Relaxed crystal structures

LaGaTe2 (Pmc21), relaxed in r2SCAN+rVV10:
{"group": "Pmc2_1", "cell": {"a": 3.987, "b": 7.543, "c": 8.114}, "sites": [["La", "2a", 0, 0.0358, 0], ["Ga", "2a", 0, 0.4923, 0.0981], ["Te", "2b", 0.5, 0.2311, 0.2659], ["Te", "2b", 0.5, 0.7532, 0.2343]]}

AgMgGaTe3 (I-42d), relaxed in r2SCAN+rVV10:
{"group": "I-42d", "cell": {"a": 6.369, "c": 36.881}, "sites": [["Mg", "4a", 0, 0, 0], ["Mg", "4b", 0, 0, 0.5], ["Ag", "8c", 0, 0, 0.1679], ["Ga", "8c", 0, 0, 0.3361], ["Te", "8d", 0.2583, 0.25, 0.125], ["Te", "16e", 0.2632, 0.767, 0.0437]]}
